Relaxed structures from a DFT study of the etch step (*O)3SiF + CF2(g) → (*O)2SiF-CF2-*O (CF2 inserting into the Si-O back bond) on amorphous SiO2 with 4.1 OH per nm²

They can include metastable forms, forms that only their symmetry keeps from distorting, and reference structures, such as a clean host or a free molecule. Many lattices were held, and may come from another functional. Learned potentials proposed many of the starting structures, and made any amorphous part.

A slab (1 C, 3 F, 11 H, 59 O and 29 Si atoms), relaxed in r2SCAN+rVV10 with the first 34 atoms held:
103
Lattice="12.0481 0 0 -0.1842 12.0409 0 0 0 25" pbc="T T F"
H 6.495 8.504 6
H 1.397 2.37 6.221
H 5.891 4.253 6.189
H 11.44 11.547 6.235
O 0.269 11.591 6.618
O 0.771 2.226 6.933
O 8.161 3.645 7.092
H 10.633 4.226 7.212
Si 6.606 3.958 7.436
Si 6.571 8.685 7.449
Si 0.771 0.764 7.654
O 7.192 10.182 7.744
H 2.94 4.14 7.884
Si 9.444 3.98 8.027
O 5.941 2.668 8.148
O 7.549 7.546 8.092
O 5.076 8.57 8.086
O 2.237 0.405 8.21
O 6.488 5.182 8.481
O 9.145 0.083 8.704
O 11.695 0.874 8.784
O 9.067 5.368 8.81
O 3.884 10.753 8.875
O 9.703 2.679 8.951
Si 7.654 6.183 8.968
Si 7.948 10.878 9.001
Si 3.326 0.06 9.347
Si 10.2 1.178 9.301
Si 4.285 9.267 9.312
O 8.806 9.659 9.647
O 2.968 8.441 9.835
O 6.863 11.426 10.101
O 5.329 9.28 10.562
O 2.308 11.819 10.685
Si 3 4.297 9.331
O 2.996 5.893 9.479
O 4.474 1.167 9.667
Si 5.361 2.526 9.667
O 4.37 3.751 9.986
O 1.795 3.588 10.158
O 7.33 6.431 10.535
Si 2.844 7.028 10.587
O 6.528 2.692 10.798
O 10.4 1.106 10.897
Si 9.198 9.485 11.216
O 1.406 6.802 11.306
O 10.699 9.988 11.46
O 11.755 3.276 11.618
O 4.124 7.047 11.601
O 9.088 3.222 11.742
Si 1.321 3.311 11.686
O 9.008 7.975 11.737
Si 7.137 11.533 11.707
O 8.031 0.909 11.855
Si 10.47 2.357 11.928
Si 7.659 2.463 11.94
Si 4.97 8.411 11.918
Si 7.664 7.091 11.966
Si 2.015 0.289 12.137
O 8.187 10.383 12.107
O 1.987 1.921 12.229
O 0.332 11.804 12.34
O 6.416 8.003 12.491
O 1.732 4.576 12.65
Si 1.177 6.108 12.761
Si 11.471 10.552 12.759
O 5.94 11.481 12.808
O 4.022 9.294 12.878
O 7.935 6.038 13.155
O 11.7 6.117 13.34
O 0.316 9.305 13.268
O 2.752 11.626 13.272
O 10.667 1.787 13.421
O 7.205 2.732 13.472
O 1.958 7.14 13.762
O 10.429 11.139 13.862
Si 3.378 10.299 13.974
Si 10.196 0.584 14.404
Si 1.171 8.455 14.353
O 8.584 0.684 14.484
Si 5.968 11.367 14.461
Si 8.141 6.368 14.746
H 7.991 10.541 14.751
Si 7.451 1.889 14.866
Si 11.262 6.497 14.88
O 9.693 6.813 14.933
O 2.295 9.487 14.885
O 7.083 10.279 14.946
O 4.554 10.777 14.955
F 5.219 3.903 15.068
H 7.098 8.397 15.076
O 6.25 0.801 15.151
O 7.132 7.46 15.332
O 0.077 7.81 15.377
O 7.801 5.021 15.608
C 6.124 3.272 15.712
O 10.93 0.72 15.84
H 8.513 4.403 15.81
O 11.593 5.22 15.832
F 8.46 2.521 15.999
H 10.688 1.485 16.368
H 0.015 5.39 16.65
F 5.936 3.436 16.97

A slab (1 C, 3 F, 11 H, 59 O and 29 Si atoms), relaxed in r2SCAN+rVV10 with the first 34 atoms held:
103
Lattice="12.0481 0 0 -0.1842 12.0409 0 0 0 25" pbc="T T F"
H 6.495 8.504 6
H 1.397 2.37 6.221
H 5.891 4.253 6.189
H 11.44 11.547 6.235
O 0.269 11.591 6.618
O 0.771 2.226 6.933
O 8.161 3.645 7.092
H 10.633 4.226 7.212
Si 6.606 3.958 7.436
Si 6.571 8.685 7.449
Si 0.771 0.764 7.654
O 7.192 10.182 7.744
H 2.94 4.14 7.884
Si 9.444 3.98 8.027
O 5.941 2.668 8.148
O 7.549 7.546 8.092
O 5.076 8.57 8.086
O 2.237 0.405 8.21
O 6.488 5.182 8.481
O 9.145 0.083 8.704
O 11.695 0.874 8.784
O 9.067 5.368 8.81
O 3.884 10.753 8.875
O 9.703 2.679 8.951
Si 7.654 6.183 8.968
Si 7.948 10.878 9.001
Si 3.326 0.06 9.347
Si 10.2 1.178 9.301
Si 4.285 9.267 9.312
O 8.806 9.659 9.647
O 2.968 8.441 9.835
O 6.863 11.426 10.101
O 5.329 9.28 10.562
O 2.308 11.819 10.685
Si 3.016 4.292 9.323
O 2.967 5.887 9.454
O 4.469 1.174 9.668
Si 5.363 2.528 9.669
O 4.397 3.773 9.981
O 1.836 3.537 10.14
O 7.339 6.43 10.538
Si 2.834 7.017 10.57
O 6.528 2.669 10.812
O 10.359 1.068 10.898
Si 9.177 9.496 11.223
O 1.394 6.791 11.287
O 11.771 3.247 11.524
O 10.667 10.022 11.477
O 4.133 7.006 11.557
O 9.099 3.199 11.674
Si 1.336 3.278 11.66
O 8.999 7.987 11.742
Si 7.094 11.52 11.717
Si 10.483 2.356 11.876
Si 4.952 8.382 11.899
O 7.954 0.902 12.013
Si 7.662 2.481 11.952
Si 7.662 7.092 11.974
Si 2.018 0.262 12.148
O 8.158 10.385 12.11
O 1.981 1.895 12.241
O 0.332 11.784 12.351
O 6.395 7.989 12.489
O 1.722 4.55 12.616
Si 1.144 6.075 12.729
O 3.936 9.221 12.829
Si 11.448 10.553 12.781
O 5.85 11.405 12.762
O 7.962 6.06 13.167
O 11.666 6.056 13.3
O 0.241 9.276 13.291
O 2.739 11.572 13.279
O 10.705 1.83 13.379
O 7.324 2.893 13.492
O 1.906 7.1 13.749
O 10.43 11.188 13.893
Si 3.323 10.208 13.955
Si 10.375 0.659 14.441
Si 1.094 8.394 14.355
Si 5.847 11.392 14.414
O 8.772 0.872 14.747
Si 8.113 6.382 14.77
O 5.826 0.894 14.921
Si 7.965 2.306 14.864
Si 11.288 6.319 14.891
O 2.23 9.423 14.875
O 4.539 10.612 14.922
H 7.49 8.647 14.988
O 7.125 10.609 15.02
O 9.707 6.41 15.063
H 7.926 11.15 15.067
O 7.393 7.728 15.27
O 0.001 7.715 15.354
F 9.062 3.253 15.493
O 7.371 5.189 15.588
O 11.283 0.821 15.762
C 6.442 1.733 15.82
O 11.843 5.086 15.793
H 6.607 5.477 16.095
H 11.334 1.697 16.156
F 5.544 2.689 16.159
H 0.587 5.246 16.31
F 6.733 1.05 16.969

A slab (1 C, 3 F, 11 H, 59 O and 29 Si atoms), relaxed in r2SCAN+rVV10 with the first 34 atoms held:
103
Lattice="12.0481 0 0 -0.1842 12.0409 0 0 0 25" pbc="T T F"
H 6.495 8.504 6
H 1.397 2.37 6.221
H 5.891 4.253 6.189
H 11.44 11.547 6.235
O 0.269 11.591 6.618
O 0.771 2.226 6.933
O 8.161 3.645 7.092
H 10.633 4.226 7.212
Si 6.606 3.958 7.436
Si 6.571 8.685 7.449
Si 0.771 0.764 7.654
O 7.192 10.182 7.744
H 2.94 4.14 7.884
Si 9.444 3.98 8.027
O 5.941 2.668 8.148
O 7.549 7.546 8.092
O 5.076 8.57 8.086
O 2.237 0.405 8.21
O 6.488 5.182 8.481
O 9.145 0.083 8.704
O 11.695 0.874 8.784
O 9.067 5.368 8.81
O 3.884 10.753 8.875
O 9.703 2.679 8.951
Si 7.654 6.183 8.968
Si 7.948 10.878 9.001
Si 3.326 0.06 9.347
Si 10.2 1.178 9.301
Si 4.285 9.267 9.312
O 8.806 9.659 9.647
O 2.968 8.441 9.835
O 6.863 11.426 10.101
O 5.329 9.28 10.562
O 2.308 11.819 10.685
Si 3.013 4.297 9.328
O 3.023 5.893 9.454
O 4.472 1.161 9.657
Si 5.359 2.515 9.661
O 4.378 3.744 9.991
O 1.799 3.604 10.151
O 7.308 6.461 10.517
Si 2.859 7.02 10.567
O 6.534 2.622 10.78
O 10.338 1.095 10.903
Si 9.178 9.481 11.225
O 1.409 6.791 11.262
O 11.723 3.279 11.543
O 10.651 10.032 11.515
O 4.134 7.03 11.582
Si 1.291 3.314 11.665
O 9.001 7.969 11.745
Si 7.085 11.5 11.708
O 9.033 3.179 11.761
Si 10.445 2.365 11.917
Si 4.976 8.395 11.921
Si 7.597 2.447 11.988
Si 7.67 7.062 11.965
Si 2 0.288 12.136
O 7.943 0.87 12.064
O 8.142 10.355 12.112
O 1.956 1.924 12.213
O 0.314 11.817 12.355
O 6.408 7.942 12.529
O 1.686 4.579 12.643
Si 1.165 6.128 12.723
O 5.831 11.341 12.716
Si 11.402 10.621 12.819
O 3.995 9.249 12.876
O 7.991 5.905 13.025
O 11.695 6.152 13.307
O 2.741 11.609 13.26
O 10.729 1.833 13.402
O 0.216 9.358 13.353
O 7.05 2.811 13.473
O 1.928 7.181 13.717
O 10.357 11.269 13.899
Si 3.364 10.279 13.962
H 7.929 10.311 14.339
Si 1.135 8.475 14.354
Si 5.93 11.324 14.374
Si 10.287 0.737 14.505
Si 8.497 5.685 14.552
O 9.141 4.2 14.689
O 8.733 1.073 14.834
Si 7.35 1.909 14.803
O 6.186 0.801 14.91
Si 11.26 6.508 14.856
O 9.678 6.778 14.88
O 2.273 9.488 14.879
O 7.133 10.375 14.88
O 4.547 10.731 14.947
H 9.969 4.159 15.191
O 0.083 7.784 15.391
O 7.275 5.847 15.595
H 6.741 6.645 15.553
O 11.166 0.869 15.847
O 11.511 5.207 15.818
H 0.362 4.94 16.027
F 7.227 2.8 16.096
H 10.832 1.53 16.481
C 9.601 2.784 17.654
F 9.33 4.037 17.834
F 8.856 2.134 18.492

A slab (1 C, 3 F, 11 H, 59 O and 29 Si atoms), relaxed in r2SCAN+rVV10 with the first 34 atoms held:
103
Lattice="12.0481 0 0 -0.1842 12.0409 0 0 0 25" pbc="T T F"
H 6.495 8.504 6
H 1.397 2.37 6.221
H 5.891 4.253 6.189
H 11.44 11.547 6.235
O 0.269 11.591 6.618
O 0.771 2.226 6.933
O 8.161 3.645 7.092
H 10.633 4.226 7.212
Si 6.606 3.958 7.436
Si 6.571 8.685 7.449
Si 0.771 0.764 7.654
O 7.192 10.182 7.744
H 2.94 4.14 7.884
Si 9.444 3.98 8.027
O 5.941 2.668 8.148
O 7.549 7.546 8.092
O 5.076 8.57 8.086
O 2.237 0.405 8.21
O 6.488 5.182 8.481
O 9.145 0.083 8.704
O 11.695 0.874 8.784
O 9.067 5.368 8.81
O 3.884 10.753 8.875
O 9.703 2.679 8.951
Si 7.654 6.183 8.968
Si 7.948 10.878 9.001
Si 3.326 0.06 9.347
Si 10.2 1.178 9.301
Si 4.285 9.267 9.312
O 8.806 9.659 9.647
O 2.968 8.441 9.835
O 6.863 11.426 10.101
O 5.329 9.28 10.562
O 2.308 11.819 10.685
Si 3.004 4.298 9.331
O 3.01 5.894 9.474
O 4.475 1.166 9.667
Si 5.364 2.525 9.668
O 4.371 3.748 9.988
O 1.797 3.598 10.163
O 7.323 6.43 10.533
Si 2.851 7.026 10.583
O 6.531 2.694 10.796
O 10.405 1.105 10.896
Si 9.195 9.483 11.217
O 1.409 6.792 11.293
O 10.697 9.979 11.468
O 11.756 3.275 11.622
O 4.125 7.049 11.602
O 9.094 3.22 11.747
Si 1.321 3.31 11.688
O 9.004 7.971 11.732
Si 7.137 11.535 11.709
O 8.035 0.91 11.845
Si 10.473 2.352 11.932
Si 7.662 2.462 11.939
Si 4.97 8.415 11.92
Si 7.659 7.09 11.962
Si 2.012 0.284 12.138
O 8.185 10.382 12.108
O 1.982 1.918 12.231
O 0.332 11.792 12.34
O 6.416 8.006 12.491
O 1.728 4.573 12.661
Si 1.181 6.112 12.752
Si 11.47 10.544 12.768
O 5.942 11.49 12.811
O 4.026 9.298 12.882
O 7.923 6.034 13.149
O 11.709 6.122 13.338
O 0.307 9.294 13.284
O 2.747 11.623 13.273
O 10.677 1.777 13.424
O 7.203 2.732 13.468
O 1.971 7.139 13.749
O 10.432 11.139 13.87
Si 3.377 10.299 13.978
Si 10.183 0.581 14.406
Si 1.176 8.441 14.359
O 8.572 0.683 14.463
Si 5.965 11.38 14.467
Si 8.144 6.384 14.734
H 7.978 10.515 14.741
Si 7.451 1.895 14.868
Si 11.217 6.514 14.863
O 9.669 6.926 14.882
O 2.297 9.48 14.886
O 7.067 10.28 14.954
O 4.548 10.79 14.958
F 5.311 4.014 15.069
H 7.046 8.366 15.097
O 6.244 0.815 15.156
O 7.085 7.424 15.332
O 0.098 7.768 15.38
O 7.897 5.013 15.594
C 6.181 3.331 15.708
H 8.661 4.479 15.841
O 11.313 5.222 15.846
O 10.885 0.732 15.857
F 8.46 2.481 16.024
H 0.111 4.785 15.97
H 10.499 1.396 16.435
F 6.008 3.503 16.966

A slab (1 C, 3 F, 11 H, 59 O and 29 Si atoms), relaxed in r2SCAN+rVV10 with the first 34 atoms held:
103
Lattice="12.0481 0 0 -0.1842 12.0409 0 0 0 25" pbc="T T F"
H 6.495 8.504 6
H 1.397 2.37 6.221
H 5.891 4.253 6.189
H 11.44 11.547 6.236
O 0.269 11.591 6.618
O 0.771 2.226 6.933
O 8.161 3.645 7.092
H 10.633 4.226 7.212
Si 6.606 3.958 7.436
Si 6.571 8.685 7.449
Si 0.771 0.764 7.654
O 7.192 10.182 7.744
H 2.94 4.14 7.884
Si 9.444 3.98 8.027
O 5.941 2.668 8.148
O 7.549 7.546 8.092
O 5.076 8.57 8.086
O 2.237 0.405 8.21
O 6.488 5.182 8.481
O 9.145 0.083 8.704
O 11.695 0.874 8.784
O 9.067 5.368 8.81
O 3.884 10.753 8.875
O 9.703 2.679 8.951
Si 7.654 6.183 8.968
Si 7.948 10.878 9.001
Si 3.326 0.06 9.347
Si 10.2 1.178 9.301
Si 4.285 9.267 9.312
O 8.806 9.659 9.647
O 2.968 8.441 9.835
O 6.863 11.426 10.101
O 5.329 9.28 10.562
O 2.308 11.819 10.685
Si 3.014 4.293 9.329
O 3.004 5.889 9.455
O 4.474 1.164 9.663
Si 5.367 2.518 9.672
O 4.386 3.751 9.989
O 1.809 3.582 10.153
O 7.309 6.436 10.526
Si 2.852 7.018 10.57
O 6.526 2.63 10.822
O 10.335 1.087 10.904
Si 9.201 9.472 11.213
O 1.409 6.782 11.278
O 11.73 3.263 11.546
O 10.687 9.995 11.49
O 4.14 7.021 11.569
Si 1.3 3.3 11.668
O 9.001 7.962 11.716
Si 7.1 11.482 11.704
O 9.042 3.166 11.804
Si 10.456 2.349 11.925
Si 4.96 8.396 11.91
Si 7.601 2.438 12.027
Si 7.653 7.084 11.96
Si 2.014 0.275 12.145
O 7.932 0.858 12.069
O 8.187 10.366 12.106
O 1.955 1.909 12.225
O 0.337 11.778 12.369
O 6.408 8 12.498
O 1.695 4.562 12.643
Si 1.176 6.111 12.742
O 5.851 11.279 12.711
O 3.952 9.241 12.845
Si 11.429 10.568 12.807
O 7.942 6.013 13.118
O 11.713 6.118 13.344
O 2.767 11.612 13.272
O 10.753 1.809 13.409
O 0.227 9.303 13.352
O 7.119 2.765 13.548
O 1.959 7.159 13.72
O 10.368 11.219 13.869
Si 3.358 10.257 13.958
Si 1.157 8.439 14.367
H 7.984 10.313 14.373
Si 5.947 11.232 14.36
Si 10.329 0.688 14.489
Si 8.249 6.314 14.701
O 8.766 0.957 14.823
Si 7.385 1.803 14.839
Si 11.199 6.558 14.847
O 9.692 7.094 14.777
O 7.143 10.24 14.843
O 6.221 0.696 14.914
O 2.269 9.485 14.886
O 4.569 10.647 14.94
H 7.029 8.166 15.155
O 8.357 4.889 15.439
O 7.114 7.229 15.382
O 0.131 7.744 15.416
O 11.221 0.88 15.815
H 11.964 4.718 15.936
O 11.187 5.276 15.852
H 9.155 4.741 15.957
F 7.306 2.602 16.186
H 10.754 0.7 16.653
F 8.071 0 17.694
C 9.258 0.377 18.047
F 9.219 0.502 19.338

A slab (1 C, 3 F, 11 H, 59 O and 29 Si atoms), relaxed in r2SCAN+rVV10 with the first 34 atoms held:
103
Lattice="12.0481 0 0 -0.1842 12.0409 0 0 0 25" pbc="T T F"
H 6.495 8.504 6
H 1.397 2.37 6.221
H 5.891 4.253 6.189
H 11.44 11.547 6.235
O 0.269 11.591 6.618
O 0.771 2.226 6.933
O 8.161 3.645 7.092
H 10.633 4.226 7.212
Si 6.606 3.958 7.436
Si 6.571 8.685 7.449
Si 0.771 0.764 7.654
O 7.192 10.182 7.744
H 2.94 4.14 7.884
Si 9.444 3.98 8.027
O 5.941 2.668 8.148
O 7.549 7.546 8.092
O 5.076 8.57 8.086
O 2.237 0.405 8.21
O 6.488 5.182 8.481
O 9.145 0.083 8.704
O 11.695 0.874 8.784
O 9.067 5.368 8.81
O 3.884 10.753 8.875
O 9.703 2.679 8.951
Si 7.654 6.183 8.968
Si 7.948 10.878 9.001
Si 3.326 0.06 9.347
Si 10.2 1.178 9.301
Si 4.285 9.267 9.312
O 8.806 9.659 9.647
O 2.968 8.441 9.835
O 6.863 11.426 10.101
O 5.329 9.28 10.562
O 2.308 11.819 10.685
Si 3.011 4.292 9.328
O 3.002 5.889 9.45
O 4.473 1.164 9.661
Si 5.362 2.518 9.67
O 4.384 3.751 9.99
O 1.807 3.576 10.147
O 7.318 6.433 10.529
Si 2.849 7.016 10.566
O 6.518 2.62 10.825
O 10.325 1.087 10.905
Si 9.202 9.472 11.214
O 1.406 6.783 11.27
O 11.728 3.259 11.541
O 10.683 10.008 11.493
O 4.142 7.017 11.56
Si 1.298 3.302 11.666
O 9.004 7.964 11.721
Si 7.098 11.476 11.704
O 9.03 3.17 11.782
Si 10.446 2.357 11.916
Si 4.962 8.391 11.906
Si 7.598 2.435 12.022
Si 7.661 7.077 11.966
Si 2.013 0.278 12.145
O 7.923 0.854 12.094
O 8.187 10.365 12.106
O 1.959 1.913 12.223
O 0.33 11.795 12.375
O 6.407 7.989 12.497
O 1.697 4.567 12.63
Si 1.169 6.114 12.737
O 5.846 11.261 12.702
O 3.954 9.233 12.845
Si 11.425 10.58 12.81
O 7.954 6.009 13.126
O 11.705 6.135 13.325
O 2.767 11.609 13.268
O 10.711 1.824 13.405
O 0.226 9.32 13.351
O 7.126 2.769 13.55
O 1.954 7.171 13.707
O 10.357 11.227 13.876
F 4.565 5.334 13.99
Si 3.356 10.252 13.954
Si 1.149 8.444 14.363
H 7.998 10.293 14.381
Si 5.952 11.203 14.35
Si 10.339 0.692 14.492
Si 8.242 6.289 14.722
Si 7.39 1.793 14.832
O 9.717 6.968 14.82
O 7.146 10.21 14.83
O 6.251 0.669 14.895
O 8.802 1.016 14.909
Si 11.247 6.506 14.871
O 2.268 9.484 14.882
O 4.57 10.639 14.935
C 4.056 5.075 15.159
H 7.056 8.184 15.164
O 7.115 7.24 15.374
O 0.126 7.755 15.412
O 8.346 4.895 15.508
O 11.315 0.76 15.774
O 11.458 5.226 15.842
H 7.577 4.478 15.902
F 5.082 4.733 15.898
F 7.188 2.649 16.144
H 11.309 1.561 16.303
H 0.243 5.189 16.319

A slab (1 C, 3 F, 11 H, 59 O and 29 Si atoms), relaxed in r2SCAN+rVV10 with the first 34 atoms held:
103
Lattice="12.0481 0 0 -0.1842 12.0409 0 0 0 25" pbc="T T F"
H 6.495 8.504 6
H 1.397 2.37 6.221
H 5.891 4.253 6.189
H 11.44 11.547 6.235
O 0.269 11.591 6.618
O 0.771 2.226 6.933
O 8.161 3.645 7.092
H 10.633 4.226 7.212
Si 6.606 3.958 7.436
Si 6.571 8.685 7.449
Si 0.771 0.764 7.654
O 7.192 10.182 7.744
H 2.94 4.14 7.884
Si 9.444 3.98 8.027
O 5.941 2.668 8.148
O 7.549 7.546 8.092
O 5.076 8.57 8.086
O 2.237 0.405 8.21
O 6.488 5.182 8.481
O 9.145 0.083 8.704
O 11.695 0.874 8.784
O 9.067 5.368 8.81
O 3.884 10.753 8.875
O 9.703 2.679 8.951
Si 7.654 6.183 8.968
Si 7.948 10.878 9.001
Si 3.326 0.06 9.347
Si 10.2 1.178 9.301
Si 4.285 9.267 9.312
O 8.806 9.659 9.647
O 2.968 8.441 9.835
O 6.863 11.426 10.101
O 5.329 9.28 10.562
O 2.308 11.819 10.685
Si 2.983 4.284 9.338
O 2.982 5.88 9.476
O 4.475 1.159 9.66
Si 5.351 2.519 9.656
O 4.358 3.736 9.994
O 1.774 3.564 10.159
O 7.322 6.425 10.535
Si 2.856 7.021 10.584
O 6.544 2.639 10.761
O 10.297 1.053 10.902
Si 9.227 9.481 11.208
O 1.432 6.787 11.323
O 10.748 9.916 11.459
O 11.726 3.176 11.635
O 4.157 7.029 11.567
Si 1.297 3.272 11.688
O 8.996 7.978 11.717
Si 7.125 11.498 11.713
O 9.044 3.165 11.796
Si 10.418 2.288 11.948
Si 4.967 8.408 11.914
Si 7.58 2.482 11.991
Si 7.655 7.099 11.961
Si 2.02 0.261 12.147
O 8.273 10.443 12.086
O 7.864 0.904 12.155
O 1.974 1.891 12.24
O 0.337 11.757 12.335
O 6.419 8.027 12.489
O 1.704 4.534 12.644
O 5.881 11.245 12.721
Si 1.206 6.086 12.777
Si 11.544 10.45 12.754
O 3.973 9.243 12.87
O 7.926 6.06 13.16
O 0.426 9.224 13.228
O 11.736 6.129 13.348
O 2.756 11.597 13.279
O 10.563 1.676 13.425
O 7.012 2.98 13.433
O 2.031 7.079 13.778
O 10.537 11.022 13.91
Si 3.377 10.263 13.978
Si 1.241 8.39 14.37
Si 5.953 11.338 14.366
Si 10.639 0.488 14.505
Si 8.219 6.486 14.717
O 9.711 7.127 14.74
O 6.207 0.85 14.801
Si 6.981 2.25 14.873
Si 11.212 6.559 14.854
O 2.324 9.455 14.918
O 4.58 10.733 14.935
O 7.157 10.442 14.974
H 7.992 10.901 15.144
H 7.157 8.452 15.156
O 9.165 0.547 15.277
O 7.138 7.499 15.338
O 0.143 7.766 15.385
O 11.896 0.671 15.496
O 8.245 5.127 15.615
C 8.611 1.709 15.771
H 0.004 1.534 15.889
F 9.605 2.654 15.888
F 6.219 3.207 15.87
O 11.284 5.29 15.853
H 10.433 4.888 16.075
H 7.486 4.968 16.183
F 8.211 1.445 17.054

A slab (1 C, 3 F, 11 H, 59 O and 29 Si atoms), relaxed in r2SCAN+rVV10 with the first 34 atoms held:
103
Lattice="12.0481 0 0 -0.1842 12.0409 0 0 0 25" pbc="T T F"
H 6.495 8.504 6
H 1.397 2.37 6.221
H 5.891 4.253 6.189
H 11.44 11.547 6.235
O 0.269 11.591 6.618
O 0.771 2.226 6.933
O 8.161 3.645 7.092
H 10.633 4.226 7.212
Si 6.606 3.958 7.436
Si 6.571 8.685 7.449
Si 0.771 0.764 7.654
O 7.192 10.182 7.744
H 2.94 4.14 7.884
Si 9.444 3.98 8.027
O 5.941 2.668 8.148
O 7.549 7.546 8.092
O 5.076 8.57 8.086
O 2.237 0.405 8.21
O 6.488 5.182 8.481
O 9.145 0.083 8.704
O 11.695 0.874 8.784
O 9.067 5.368 8.81
O 3.884 10.753 8.875
O 9.703 2.679 8.951
Si 7.654 6.183 8.968
Si 7.948 10.878 9.001
Si 3.326 0.06 9.347
Si 10.2 1.178 9.301
Si 4.285 9.267 9.312
O 8.806 9.659 9.647
O 2.968 8.441 9.835
O 6.863 11.426 10.101
O 5.329 9.28 10.562
O 2.308 11.819 10.685
Si 2.98 4.284 9.339
O 2.979 5.88 9.482
O 4.474 1.159 9.66
Si 5.353 2.519 9.659
O 4.353 3.733 9.993
O 1.765 3.573 10.162
O 7.312 6.445 10.525
Si 2.86 7.023 10.588
O 6.539 2.642 10.769
O 10.298 1.055 10.902
Si 9.227 9.48 11.207
O 1.436 6.796 11.334
O 10.752 9.915 11.446
O 11.719 3.177 11.648
O 4.158 7.032 11.573
Si 1.289 3.274 11.689
O 8.997 7.979 11.725
Si 7.127 11.498 11.713
O 9.037 3.163 11.806
Si 4.973 8.411 11.919
Si 10.409 2.286 11.954
Si 7.57 2.481 12.007
Si 7.655 7.097 11.958
Si 2.02 0.267 12.144
O 7.864 0.903 12.149
O 8.281 10.447 12.085
O 1.974 1.897 12.238
O 0.335 11.767 12.329
O 6.421 8.021 12.503
O 1.697 4.536 12.651
Si 11.545 10.457 12.738
O 5.887 11.231 12.721
Si 1.206 6.087 12.78
O 3.972 9.244 12.87
O 7.933 6.011 13.106
O 0.439 9.233 13.201
O 2.755 11.604 13.276
O 10.556 1.669 13.429
O 7 2.967 13.447
O 11.731 6.126 13.353
O 2.017 7.078 13.798
O 10.538 11.012 13.903
Si 3.387 10.276 13.974
Si 1.245 8.415 14.356
Si 5.975 11.321 14.369
Si 10.622 0.475 14.505
Si 8.245 6.3 14.686
O 6.261 0.825 14.797
Si 11.229 6.586 14.85
O 9.699 7.043 14.763
Si 6.978 2.26 14.903
O 2.328 9.469 14.914
O 4.584 10.743 14.934
O 7.147 10.377 14.966
H 7.998 10.802 15.131
H 7.106 8.183 15.183
O 9.151 0.529 15.272
O 8.309 4.854 15.411
O 7.135 7.237 15.379
O 0.124 7.822 15.375
O 11.881 0.652 15.499
C 8.605 1.68 15.801
H 12.009 1.508 15.914
F 6.139 3.138 15.894
H 9.099 4.671 15.933
O 11.329 5.327 15.883
F 9.627 2.595 15.973
H -0.067 5.38 16.586
F 8.189 1.374 17.067

A slab (1 C, 3 F, 11 H, 59 O and 29 Si atoms), relaxed in r2SCAN+rVV10 with the first 34 atoms held:
103
Lattice="12.0481 0 0 -0.1842 12.0409 0 0 0 25" pbc="T T F"
H 6.495 8.504 6
H 1.397 2.37 6.221
H 5.891 4.253 6.189
H 11.44 11.547 6.236
O 0.269 11.59 6.618
O 0.771 2.226 6.933
O 8.161 3.645 7.092
H 10.634 4.226 7.212
Si 6.606 3.958 7.436
Si 6.571 8.685 7.449
Si 0.771 0.764 7.654
O 7.192 10.182 7.744
H 2.94 4.14 7.884
Si 9.444 3.98 8.027
O 5.941 2.668 8.148
O 7.549 7.546 8.092
O 5.076 8.57 8.086
O 2.237 0.405 8.21
O 6.488 5.182 8.481
O 9.145 0.083 8.704
O 11.695 0.874 8.784
O 9.067 5.368 8.81
O 3.884 10.753 8.875
O 9.703 2.679 8.951
Si 7.654 6.183 8.968
Si 7.948 10.878 9
Si 3.326 0.06 9.346
Si 10.2 1.178 9.301
Si 4.285 9.267 9.312
O 8.806 9.659 9.647
O 2.968 8.441 9.835
O 6.863 11.426 10.101
O 5.329 9.28 10.562
O 2.308 11.819 10.685
Si 2.98 4.284 9.339
O 2.975 5.88 9.482
O 4.474 1.16 9.66
Si 5.352 2.52 9.659
O 4.352 3.734 9.994
O 1.765 3.571 10.162
O 7.314 6.446 10.525
Si 2.859 7.023 10.588
O 6.541 2.643 10.766
O 10.299 1.055 10.903
Si 9.229 9.482 11.206
O 1.436 6.797 11.336
O 10.754 9.916 11.443
O 11.72 3.176 11.65
O 4.158 7.03 11.572
Si 1.29 3.274 11.69
O 8.998 7.981 11.727
Si 7.127 11.497 11.713
O 9.037 3.162 11.807
Si 4.972 8.409 11.918
Si 10.41 2.286 11.956
Si 7.569 2.482 12.005
Si 7.656 7.098 11.958
Si 2.023 0.269 12.145
O 8.285 10.45 12.084
O 7.86 0.904 12.15
O 1.978 1.899 12.24
O 0.338 11.77 12.33
O 6.421 8.02 12.503
O 1.698 4.537 12.651
Si 11.549 10.458 12.734
O 5.888 11.222 12.72
Si 1.206 6.088 12.782
O 3.968 9.242 12.867
O 7.938 6.012 13.106
O 0.444 9.233 13.193
O 2.76 11.606 13.275
O 10.558 1.669 13.432
O 6.996 2.97 13.442
O 11.733 6.125 13.361
O 2.017 7.079 13.8
O 10.542 11.011 13.899
Si 3.388 10.275 13.972
Si 1.245 8.418 14.352
Si 5.972 11.321 14.368
Si 10.618 0.471 14.504
Si 8.246 6.293 14.687
O 6.24 0.829 14.786
O 9.701 7.032 14.779
Si 6.965 2.26 14.897
Si 11.234 6.586 14.86
O 2.325 9.473 14.912
O 4.586 10.734 14.933
O 7.153 10.393 14.971
H 7.993 10.838 15.147
H 7.122 8.18 15.2
O 9.139 0.519 15.258
O 8.305 4.838 15.395
O 7.137 7.23 15.383
O 0.123 7.833 15.373
O 11.865 0.65 15.511
C 8.587 1.663 15.796
F 6.129 3.142 15.886
O 11.343 5.34 15.906
H 11.972 1.495 15.954
F 9.606 2.574 15.994
H 9.05 4.673 15.983
H 0.011 5.36 16.545
F 8.156 1.336 17.052
